Relaxed structures from a DFT study of Mo on Ru's site at the basal ⟨a⟩ edge dislocation in Ru (P63/mmc)

They can include metastable forms and reference structures, such as a clean host or a free molecule. Learned potentials proposed many of the starting structures, and made any amorphous part.

The defect in the dipole's cell (MoRu743), relaxed in PBEsol with the first 498 atoms held:
744
Lattice="41.8698 0 0 0.0729 25.5336 2.3305 0 0 9.3219" pbc="T T T"
Ru 9.901 5.577 0.554
Ru 4.471 1.298 0.74
Ru 15.733 1.311 0.733
Ru 7.262 1.406 0.698
Ru 10.095 1.443 0.69
Ru 12.938 1.419 0.696
Ru 4.173 5.471 0.749
Ru 16.022 5.474 0.738
Ru 7.103 5.578 0.681
Ru 13.245 5.621 0.669
Ru 24.102 0.865 0.804
Ru 21.319 1.009 0.784
Ru 1.676 1.15 0.764
Ru 18.534 1.159 0.763
Ru 29.698 4.915 0.788
Ru 32.416 4.92 0.789
Ru 26.981 4.971 0.786
Ru 24.264 5.072 0.781
Ru 37.849 5.077 0.781
Ru 21.541 5.201 0.775
Ru 40.57 5.202 0.775
Ru 1.43 5.335 0.768
Ru 18.815 5.339 0.767
Ru 8.628 3.496 1.405
Ru 11.547 3.532 1.365
Ru 0.19 3.17 1.537
Ru 20.036 3.173 1.536
Ru 2.963 3.311 1.514
Ru 17.249 3.324 1.504
Ru 5.788 3.47 1.456
Ru 14.428 3.473 1.461
Ru 31.063 7.032 1.546
Ru 25.691 7.139 1.548
Ru 28.376 7.061 1.546
Ru 33.751 7.065 1.547
Ru 36.436 7.144 1.549
Ru 25.809 11.398 1.529
Ru 23.187 11.537 1.545
Ru 23.345 15.846 1.531
Ru 25.554 2.906 1.566
Ru 22.799 3.031 1.552
Ru 23.013 7.254 1.551
Ru 39.115 7.257 1.551
Ru 20.35 7.39 1.56
Ru 41.782 7.389 1.557
Ru 2.553 7.53 1.575
Ru 17.712 7.539 1.58
Ru 5.15 7.698 1.622
Ru 15.136 7.723 1.636
Ru 20.576 11.691 1.563
Ru 41.578 11.687 1.561
Ru 2.316 11.837 1.58
Ru 17.971 11.848 1.583
Ru 4.92 11.984 1.602
Ru 15.368 11.998 1.605
Ru 7.533 12.089 1.621
Ru 10.146 12.115 1.636
Ru 12.755 12.094 1.623
Ru 20.738 16.004 1.55
Ru 18.112 16.15 1.561
Ru 4.835 16.262 1.568
Ru 7.493 16.35 1.574
Ru 15.468 16.273 1.569
Ru 10.153 16.38 1.577
Ru 12.812 16.356 1.575
Ru 7.663 7.888 1.708
Ru 12.62 7.874 1.74
Ru 10.159 7.818 1.769
Ru 11.422 5.6 2.842
Ru 8.68 5.588 2.918
Ru 8.665 1.425 3.028
Ru 11.523 1.447 3.008
Ru 14.332 1.374 3.049
Ru 5.598 5.536 3.048
Ru 25.491 0.802 3.143
Ru 22.711 0.936 3.125
Ru 19.927 1.083 3.104
Ru 3.072 1.224 3.084
Ru 17.135 1.235 3.081
Ru 5.876 1.366 3.051
Ru 28.34 4.937 3.118
Ru 31.057 4.91 3.119
Ru 25.622 5.018 3.114
Ru 36.492 5.023 3.114
Ru 22.904 5.135 3.109
Ru 39.209 5.138 3.109
Ru 0.062 5.268 3.103
Ru 20.179 5.269 3.102
Ru 2.804 5.402 3.094
Ru 17.424 5.408 3.087
Ru 14.637 5.551 3.055
Ru 28.409 9.181 3.082
Ru 31.069 9.156 3.08
Ru 33.728 9.185 3.083
Ru 25.753 9.265 3.088
Ru 36.386 9.271 3.089
Ru 23.11 9.389 3.096
Ru 39.031 9.393 3.096
Ru 20.483 9.535 3.108
Ru 41.662 9.532 3.106
Ru 2.405 9.682 3.123
Ru 17.877 9.694 3.126
Ru 23.251 13.691 3.074
Ru 20.646 13.848 3.094
Ru 2.259 13.991 3.11
Ru 18.035 14.002 3.112
Ru 4.883 14.128 3.126
Ru 15.413 14.139 3.127
Ru 7.516 14.218 3.138
Ru 12.781 14.225 3.141
Ru 10.149 14.255 3.145
Ru 23.505 17.998 3.076
Ru 20.871 18.149 3.099
Ru 18.208 18.285 3.106
Ru 4.784 18.389 3.108
Ru 15.529 18.399 3.109
Ru 7.47 18.469 3.11
Ru 10.157 18.503 3.111
Ru 12.845 18.476 3.11
Ru 21.185 22.365 3.122
Ru 18.419 22.509 3.104
Ru 4.67 22.621 3.091
Ru 15.664 22.633 3.09
Ru 7.418 22.709 3.08
Ru 10.166 22.745 3.076
Ru 12.916 22.717 3.08
Ru 4.992 9.849 3.151
Ru 15.295 9.866 3.158
Ru 7.577 9.971 3.202
Ru 10.145 9.992 3.228
Ru 12.716 9.982 3.209
Ru 10.095 3.496 3.707
Ru 12.965 3.523 3.729
Ru 4.374 3.387 3.818
Ru 15.847 3.402 3.819
Ru 7.219 3.535 3.766
Ru 6.004 24.78 3.836
Ru 14.339 24.794 3.835
Ru 8.776 24.852 3.818
Ru 11.563 24.857 3.816
Ru 26.929 2.857 3.902
Ru 24.178 2.965 3.89
Ru 21.42 3.101 3.875
Ru 40.679 3.101 3.876
Ru 1.574 3.241 3.858
Ru 18.645 3.248 3.851
Ru 29.719 7.038 3.877
Ru 32.407 7.041 3.877
Ru 27.032 7.095 3.877
Ru 35.094 7.098 3.878
Ru 24.351 7.192 3.88
Ru 37.776 7.198 3.88
Ru 21.679 7.32 3.885
Ru 40.451 7.322 3.884
Ru 1.236 7.458 3.894
Ru 19.028 7.463 3.896
Ru 3.858 7.61 3.922
Ru 16.419 7.627 3.931
Ru 27.124 11.348 3.852
Ru 24.496 11.463 3.868
Ru 21.881 11.614 3.884
Ru 1.012 11.762 3.901
Ru 19.273 11.769 3.903
Ru 3.618 11.914 3.922
Ru 16.671 11.926 3.925
Ru 6.225 12.043 3.942
Ru 14.065 12.057 3.946
Ru 22.046 15.927 3.871
Ru 19.427 16.079 3.886
Ru 3.511 16.205 3.895
Ru 16.792 16.215 3.895
Ru 6.163 16.311 3.901
Ru 14.141 16.321 3.902
Ru 8.823 16.374 3.906
Ru 11.482 16.376 3.906
Ru 22.414 20.2 3.89
Ru 19.677 20.339 3.882
Ru 3.369 20.455 3.876
Ru 16.955 20.466 3.876
Ru 6.086 20.557 3.871
Ru 8.803 20.618 3.868
Ru 11.521 20.618 3.868
Ru 14.239 20.567 3.871
Ru 22.684 24.381 3.895
Ru 19.899 24.53 3.872
Ru 3.228 24.663 3.855
Ru 17.116 24.674 3.852
Ru 6.408 7.809 3.983
Ru 13.884 7.835 4.021
Ru 8.841 12.116 3.961
Ru 11.449 12.112 3.962
Ru 8.9 7.882 4.086
Ru 11.399 7.853 4.086
Ru 10.269 5.571 5.209
Ru 13.051 5.58 5.301
Ru 21.319 1.009 5.445
Ru 1.677 1.151 5.426
Ru 18.533 1.158 5.423
Ru 4.471 1.296 5.399
Ru 15.732 1.314 5.398
Ru 7.263 1.408 5.362
Ru 10.099 1.441 5.35
Ru 12.938 1.415 5.354
Ru 29.699 4.918 5.45
Ru 32.417 4.917 5.449
Ru 26.981 4.971 5.446
Ru 24.264 5.072 5.442
Ru 37.85 5.078 5.442
Ru 21.542 5.2 5.436
Ru 40.57 5.203 5.437
Ru 1.424 5.335 5.429
Ru 18.805 5.34 5.428
Ru 4.2 5.466 5.408
Ru 16.055 5.485 5.403
Ru 6.974 5.611 5.356
Ru 27.08 9.217 5.416
Ru 29.738 9.161 5.411
Ru 32.398 9.161 5.412
Ru 35.058 9.222 5.416
Ru 24.429 9.324 5.422
Ru 37.711 9.328 5.423
Ru 21.794 9.461 5.431
Ru 40.349 9.462 5.431
Ru 1.101 9.605 5.444
Ru 19.177 9.613 5.447
Ru 24.552 13.614 5.393
Ru 21.949 13.77 5.415
Ru 19.341 13.926 5.434
Ru 3.57 14.062 5.449
Ru 22.193 18.076 5.422
Ru 19.542 18.219 5.433
Ru 3.444 18.335 5.437
Ru 16.87 18.346 5.438
Ru 6.126 18.435 5.439
Ru 14.188 18.442 5.44
Ru 8.813 18.493 5.441
Ru 11.502 18.498 5.441
Ru 19.799 22.439 5.442
Ru 3.295 22.563 5.428
Ru 17.041 22.574 5.428
Ru 6.044 22.671 5.416
Ru 8.793 22.734 5.408
Ru 11.54 22.739 5.406
Ru 14.29 22.681 5.415
Ru 24.102 0.865 5.465
Ru 3.703 9.761 5.466
Ru 16.585 9.782 5.469
Ru 6.28 9.925 5.505
Ru 14.003 9.938 5.516
Ru 16.725 14.076 5.45
Ru 6.198 14.183 5.463
Ru 8.833 14.246 5.474
Ru 14.098 14.19 5.466
Ru 11.465 14.251 5.474
Ru 22.573 22.291 5.466
Ru 8.864 9.995 5.552
Ru 11.425 9.997 5.553
Ru 8.654 3.524 6.037
Ru 5.778 3.46 6.131
Ru 11.563 3.492 6.06
Ru 14.411 3.491 6.104
Ru 10.173 24.868 6.145
Ru 25.555 2.905 6.227
Ru 22.8 3.03 6.213
Ru 0.189 3.17 6.199
Ru 20.034 3.174 6.195
Ru 2.968 3.313 6.171
Ru 17.253 3.323 6.17
Ru 31.063 7.032 6.207
Ru 25.691 7.139 6.209
Ru 28.375 7.061 6.207
Ru 33.75 7.065 6.208
Ru 36.436 7.144 6.209
Ru 23.013 7.254 6.212
Ru 39.115 7.258 6.212
Ru 20.35 7.39 6.219
Ru 41.782 7.389 6.219
Ru 2.556 7.528 6.234
Ru 17.717 7.541 6.242
Ru 25.809 11.4 6.19
Ru 23.187 11.538 6.206
Ru 20.576 11.691 6.224
Ru 41.578 11.687 6.222
Ru 2.316 11.837 6.241
Ru 17.971 11.849 6.244
Ru 23.345 15.846 6.192
Ru 20.739 16.005 6.21
Ru 18.112 16.15 6.222
Ru 4.835 16.262 6.229
Ru 7.493 16.349 6.235
Ru 15.468 16.273 6.23
Ru 10.152 16.38 6.238
Ru 12.812 16.356 6.235
Ru 21.04 20.27 6.215
Ru 18.316 20.404 6.209
Ru 4.727 20.509 6.204
Ru 15.597 20.52 6.204
Ru 7.445 20.594 6.2
Ru 10.162 20.626 6.198
Ru 12.879 20.6 6.2
Ru 24.083 24.305 6.236
Ru 21.291 24.456 6.213
Ru 18.507 24.604 6.193
Ru 4.617 24.726 6.174
Ru 15.727 24.736 6.174
Ru 7.388 24.823 6.159
Ru 12.949 24.831 6.153
Ru 5.148 7.696 6.282
Ru 15.139 7.734 6.302
Ru 4.92 11.984 6.263
Ru 15.369 11.998 6.266
Ru 7.533 12.088 6.28
Ru 10.145 12.115 6.297
Ru 12.755 12.094 6.286
Ru 10.139 7.82 6.431
Ru 7.669 7.877 6.381
Ru 12.633 7.89 6.387
Ru 8.727 5.606 7.514
Ru 11.46 5.591 7.553
Ru 3.073 1.223 7.745
Ru 17.135 1.237 7.741
Ru 5.872 1.363 7.715
Ru 8.673 1.441 7.674
Ru 11.529 1.432 7.689
Ru 14.325 1.382 7.705
Ru 5.578 5.539 7.727
Ru 14.614 5.551 7.693
Ru 28.409 9.181 7.743
Ru 31.068 9.156 7.74
Ru 33.728 9.184 7.744
Ru 25.753 9.266 7.749
Ru 23.251 13.691 7.735
Ru 23.509 18.001 7.739
Ru 7.418 22.709 7.742
Ru 10.167 22.744 7.737
Ru 12.915 22.716 7.74
Ru 25.493 0.8 7.807
Ru 22.712 0.935 7.785
Ru 19.926 1.083 7.765
Ru 28.34 4.937 7.779
Ru 31.057 4.91 7.78
Ru 25.622 5.018 7.775
Ru 36.492 5.023 7.775
Ru 22.904 5.135 7.77
Ru 39.209 5.138 7.77
Ru 0.06 5.268 7.764
Ru 20.178 5.269 7.763
Ru 2.807 5.401 7.752
Ru 17.427 5.41 7.752
Ru 36.386 9.271 7.75
Ru 23.109 9.389 7.757
Ru 39.031 9.393 7.757
Ru 20.483 9.535 7.768
Ru 41.662 9.532 7.768
Ru 2.405 9.682 7.783
Ru 17.878 9.694 7.788
Ru 4.992 9.846 7.812
Ru 15.296 9.871 7.82
Ru 20.646 13.849 7.755
Ru 2.259 13.991 7.771
Ru 18.035 14.002 7.772
Ru 4.883 14.127 7.786
Ru 15.413 14.14 7.789
Ru 7.516 14.219 7.8
Ru 12.781 14.225 7.801
Ru 10.149 14.255 7.806
Ru 20.871 18.149 7.758
Ru 18.207 18.285 7.767
Ru 4.785 18.389 7.769
Ru 15.53 18.399 7.77
Ru 7.469 18.47 7.771
Ru 10.158 18.503 7.772
Ru 12.845 18.476 7.771
Ru 21.182 22.366 7.782
Ru 18.419 22.508 7.765
Ru 4.671 22.622 7.751
Ru 15.664 22.633 7.752
Ru 7.572 9.978 7.861
Ru 10.147 9.992 7.889
Ru 12.711 9.979 7.872
Ru 7.233 3.523 8.403
Ru 10.09 3.501 8.373
Ru 12.978 3.547 8.415
Ru 21.419 3.101 8.536
Ru 40.678 3.101 8.538
Ru 1.576 3.241 8.517
Ru 18.647 3.249 8.515
Ru 4.365 3.387 8.488
Ru 15.836 3.402 8.469
Ru 29.719 7.039 8.538
Ru 32.407 7.04 8.538
Ru 27.032 7.094 8.539
Ru 35.094 7.1 8.539
Ru 24.351 7.193 8.541
Ru 37.776 7.197 8.541
Ru 21.679 7.32 8.545
Ru 40.451 7.322 8.545
Ru 27.124 11.346 8.514
Ru 24.496 11.464 8.529
Ru 21.881 11.613 8.545
Ru 22.045 15.927 8.533
Ru 19.428 16.078 8.547
Ru 19.678 20.338 8.543
Ru 3.37 20.455 8.537
Ru 16.956 20.466 8.537
Ru 6.086 20.557 8.532
Ru 8.803 20.615 8.529
Ru 11.521 20.622 8.529
Ru 14.238 20.566 8.532
Ru 19.899 24.531 8.533
Ru 3.229 24.663 8.515
Ru 17.116 24.675 8.513
Ru 6.003 24.781 8.498
Ru 8.778 24.85 8.479
Ru 14.338 24.793 8.495
Ru 11.565 24.858 8.479
Ru 26.929 2.857 8.563
Ru 24.178 2.964 8.551
Ru 1.237 7.458 8.554
Ru 19.03 7.463 8.559
Ru 3.858 7.607 8.583
Ru 16.42 7.631 8.595
Ru 1.012 11.762 8.562
Ru 19.273 11.769 8.564
Ru 3.618 11.912 8.583
Ru 16.671 11.928 8.587
Ru 6.224 12.047 8.604
Ru 8.841 12.112 8.62
Ru 11.449 12.118 8.625
Ru 14.064 12.053 8.607
Ru 3.511 16.204 8.556
Ru 16.792 16.216 8.557
Ru 6.163 16.312 8.562
Ru 14.141 16.32 8.564
Ru 8.823 16.373 8.567
Ru 11.483 16.377 8.567
Ru 22.405 20.2 8.551
Ru 22.684 24.38 8.554
Ru 6.411 7.811 8.66
Ru 13.888 7.837 8.66
Ru 8.905 7.877 8.739
Ru 11.405 7.865 8.753
Ru 27.08 9.218 10.076
Ru 29.738 9.159 10.072
Ru 32.398 9.162 10.073
Ru 35.058 9.221 10.077
Ru 24.429 9.323 10.083
Ru 37.71 9.328 10.084
Ru 21.794 9.461 10.093
Ru 40.349 9.461 10.092
Ru 1.102 9.605 10.105
Ru 19.177 9.613 10.107
Ru 3.701 9.763 10.126
Ru 16.581 9.779 10.133
Ru 24.551 13.611 10.053
Ru 21.949 13.771 10.076
Ru 19.341 13.926 10.095
Ru 3.57 14.063 10.11
Ru 16.725 14.075 10.112
Ru 6.198 14.181 10.124
Ru 8.833 14.248 10.134
Ru 11.465 14.249 10.136
Ru 14.098 14.192 10.126
Ru 22.192 18.076 10.081
Ru 19.542 18.219 10.095
Ru 3.444 18.335 10.098
Ru 16.87 18.346 10.099
Ru 6.126 18.434 10.101
Ru 14.188 18.444 10.101
Ru 8.813 18.495 10.102
Ru 11.502 18.497 10.102
Ru 22.571 22.291 10.124
Ru 19.8 22.439 10.104
Ru 3.295 22.563 10.089
Ru 17.041 22.575 10.089
Ru 6.044 22.671 10.077
Ru 8.793 22.735 10.068
Ru 11.541 22.739 10.069
Ru 14.289 22.68 10.076
Ru 6.283 9.923 10.167
Ru 14.004 9.938 10.177
Ru 8.863 10.001 10.21
Ru 11.424 9.991 10.218
Ru 4.617 24.724 10.837
Ru 15.725 24.739 10.833
Ru 7.392 24.823 10.816
Ru 12.953 24.833 10.817
Ru 10.167 24.869 10.807
Ru 21.041 20.27 10.877
Ru 18.316 20.404 10.87
Ru 4.728 20.509 10.865
Ru 15.597 20.52 10.865
Ru 7.445 20.593 10.861
Ru 10.162 20.626 10.859
Ru 12.88 20.6 10.861
Ru 24.082 24.303 10.898
Ru 21.292 24.456 10.874
Ru 18.506 24.604 10.854
Ru 26.877 0.747 0.823
Ru 29.648 0.683 0.84
Ru 32.438 0.685 0.842
Ru 35.212 0.75 0.822
Ru 37.989 0.87 0.803
Ru 40.767 1.008 0.785
Ru 35.133 4.976 0.786
Ru 31.079 15.543 1.425
Ru 33.653 15.546 1.448
Ru 28.512 15.559 1.446
Ru 28.44 11.312 1.516
Ru 31.072 11.28 1.511
Ru 33.706 11.313 1.517
Ru 36.339 11.403 1.53
Ru 38.963 11.54 1.545
Ru 25.927 15.67 1.498
Ru 36.233 15.677 1.502
Ru 38.818 15.847 1.534
Ru 28.302 2.822 1.578
Ru 31.05 2.793 1.581
Ru 33.8 2.823 1.577
Ru 36.548 2.91 1.567
Ru 39.3 3.032 1.553
Ru 41.43 15.999 1.55
Ru 2.19 16.139 1.561
Ru 33.559 17.65 2.919
Ru 28.596 17.651 2.928
Ru 31.087 17.712 2.884
Ru 28.467 13.444 3.032
Ru 31.077 13.418 3.019
Ru 33.69 13.444 3.035
Ru 26.087 17.809 3.018
Ru 36.082 17.827 3.034
Ru 36.599 0.806 3.144
Ru 39.377 0.936 3.125
Ru 0.286 1.078 3.106
Ru 33.774 4.942 3.117
Ru 25.853 13.541 3.052
Ru 36.303 13.544 3.054
Ru 38.907 13.692 3.075
Ru 41.515 13.844 3.094
Ru 38.666 18.004 3.082
Ru 41.311 18.142 3.099
Ru 2.105 18.274 3.107
Ru 23.964 22.216 3.149
Ru 38.246 22.219 3.149
Ru 41.028 22.362 3.12
Ru 1.916 22.498 3.106
Ru 28.266 0.707 3.165
Ru 31.044 0.671 3.174
Ru 33.827 0.711 3.163
Ru 26.797 22.053 3.21
Ru 35.427 22.063 3.199
Ru 29.648 22.039 3.264
Ru 32.538 22.028 3.281
Ru 29.756 11.286 3.843
Ru 32.388 11.289 3.843
Ru 29.8 15.54 3.762
Ru 32.36 15.536 3.764
Ru 27.22 15.602 3.803
Ru 34.945 15.608 3.807
Ru 24.639 15.759 3.849
Ru 29.677 2.799 3.911
Ru 32.424 2.801 3.91
Ru 35.174 2.862 3.903
Ru 37.923 2.969 3.891
Ru 35.023 11.351 3.854
Ru 37.653 11.469 3.869
Ru 40.271 11.613 3.884
Ru 37.523 15.765 3.85
Ru 40.122 15.925 3.873
Ru 0.873 16.07 3.886
Ru 25.17 20.056 3.914
Ru 37.025 20.063 3.917
Ru 39.799 20.196 3.889
Ru 0.645 20.329 3.882
Ru 25.483 24.226 3.92
Ru 36.745 24.241 3.926
Ru 39.54 24.381 3.895
Ru 0.449 24.523 3.874
Mo 34.154 19.938 3.99
Ru 28.118 19.954 4.002
Ru 28.274 24.124 3.965
Ru 31.104 24.104 3.973
Ru 33.947 24.12 3.964
Ru 30.974 19.965 4.111
Ru 29.831 17.674 5.229
Ru 32.335 17.664 5.221
Ru 27.344 17.708 5.304
Ru 34.824 17.701 5.336
Ru 40.767 1.007 5.445
Ru 35.133 4.977 5.447
Ru 29.772 13.423 5.354
Ru 32.381 13.419 5.354
Ru 27.157 13.482 5.372
Ru 34.998 13.486 5.374
Ru 37.606 13.614 5.394
Ru 40.211 13.769 5.416
Ru 0.951 13.918 5.433
Ru 24.805 17.913 5.387
Ru 37.364 17.921 5.393
Ru 39.985 18.073 5.424
Ru 0.769 18.209 5.434
Ru 0.538 22.431 5.443
Ru 26.877 0.746 5.483
Ru 29.652 0.683 5.502
Ru 32.439 0.685 5.502
Ru 35.214 0.752 5.484
Ru 37.988 0.868 5.465
Ru 25.37 22.138 5.499
Ru 36.838 22.139 5.502
Ru 39.639 22.288 5.464
Ru 28.247 22.009 5.586
Ru 31.113 22.042 5.612
Ru 33.979 22.005 5.572
Ru 31.079 15.543 6.088
Ru 28.509 15.555 6.108
Ru 33.645 15.553 6.112
Ru 28.301 2.822 6.237
Ru 31.051 2.792 6.242
Ru 33.8 2.827 6.238
Ru 36.548 2.91 6.228
Ru 39.3 3.033 6.214
Ru 28.44 11.312 6.177
Ru 31.072 11.28 6.171
Ru 33.705 11.315 6.178
Ru 36.339 11.401 6.191
Ru 38.963 11.54 6.207
Ru 25.928 15.674 6.16
Ru 36.236 15.67 6.164
Ru 38.82 15.848 6.195
Ru 41.43 15.999 6.211
Ru 2.19 16.139 6.222
Ru 23.794 20.13 6.23
Ru 38.405 20.129 6.229
Ru 41.157 20.263 6.217
Ru 2.009 20.394 6.209
Ru 38.141 24.306 6.237
Ru 40.929 24.452 6.215
Ru 1.839 24.594 6.195
Ru 26.577 19.988 6.264
Ru 35.628 19.987 6.269
Ru 29.689 24.093 6.309
Ru 32.538 24.113 6.296
Ru 26.884 24.163 6.27
Ru 35.348 24.171 6.269
Ru 32.489 19.942 6.423
Ru 29.785 19.932 6.478
Ru 31.076 17.726 7.537
Ru 33.566 17.642 7.603
Ru 28.606 17.659 7.581
Ru 28.466 13.443 7.694
Ru 31.076 13.42 7.68
Ru 33.688 13.441 7.696
Ru 25.853 13.541 7.713
Ru 36.303 13.543 7.714
Ru 38.908 13.692 7.737
Ru 26.089 17.816 7.682
Ru 36.078 17.823 7.689
Ru 38.671 17.999 7.742
Ru 28.263 0.708 7.823
Ru 31.046 0.671 7.834
Ru 33.826 0.714 7.825
Ru 36.6 0.808 7.804
Ru 39.376 0.936 7.786
Ru 0.286 1.078 7.766
Ru 33.774 4.941 7.779
Ru 41.515 13.844 7.756
Ru 41.31 18.143 7.762
Ru 2.106 18.274 7.767
Ru 23.967 22.215 7.813
Ru 38.25 22.219 7.808
Ru 41.026 22.361 7.783
Ru 1.918 22.499 7.766
Ru 29.656 22.013 7.948
Ru 32.569 22.041 7.924
Ru 26.788 22.063 7.858
Ru 35.418 22.055 7.866
Ru 29.8 15.543 8.421
Ru 32.359 15.534 8.425
Ru 29.756 11.287 8.503
Ru 32.388 11.287 8.504
Ru 35.023 11.351 8.514
Ru 37.652 11.468 8.53
Ru 40.271 11.613 8.545
Ru 27.219 15.601 8.463
Ru 34.942 15.601 8.466
Ru 24.641 15.761 8.508
Ru 37.524 15.764 8.512
Ru 40.121 15.925 8.534
Ru 0.874 16.07 8.548
Ru 0.649 20.33 8.543
Ru 0.45 24.523 8.535
Ru 29.677 2.799 8.571
Ru 32.425 2.8 8.572
Ru 35.174 2.862 8.564
Ru 37.923 2.969 8.551
Ru 27.996 19.925 8.647
Ru 25.192 20.062 8.578
Ru 37.042 20.059 8.572
Ru 39.788 20.196 8.551
Ru 28.276 24.122 8.623
Ru 31.111 24.096 8.632
Ru 33.951 24.129 8.622
Ru 25.482 24.228 8.584
Ru 36.743 24.231 8.583
Ru 39.538 24.38 8.556
Ru 34.08 19.952 8.653
Ru 31.233 19.971 8.767
Ru 29.826 17.667 9.887
Ru 32.327 17.663 9.897
Ru 29.773 13.419 10.014
Ru 32.38 13.421 10.016
Ru 27.158 13.484 10.033
Ru 34.999 13.483 10.035
Ru 27.34 17.705 9.976
Ru 34.82 17.707 9.967
Ru 24.805 17.91 10.047
Ru 37.606 13.617 10.055
Ru 40.21 13.769 10.077
Ru 0.952 13.918 10.094
Ru 37.365 17.921 10.058
Ru 39.983 18.072 10.086
Ru 0.77 18.21 10.094
Ru 39.636 22.289 10.126
Ru 0.538 22.431 10.103
Ru 28.238 21.995 10.229
Ru 33.973 22.01 10.244
Ru 25.379 22.137 10.168
Ru 36.839 22.142 10.163
Ru 31.118 22.043 10.276
Ru 26.6 19.99 10.941
Ru 35.607 19.984 10.912
Ru 23.791 20.129 10.888
Ru 38.401 20.13 10.888
Ru 41.157 20.263 10.877
Ru 2.009 20.394 10.87
Ru 26.89 24.159 10.934
Ru 35.335 24.172 10.927
Ru 38.142 24.307 10.898
Ru 40.929 24.453 10.875
Ru 1.839 24.594 10.856
Ru 29.681 24.108 10.958
Ru 32.546 24.105 10.963
Ru 29.742 19.946 11.089
Ru 32.493 19.934 11.117
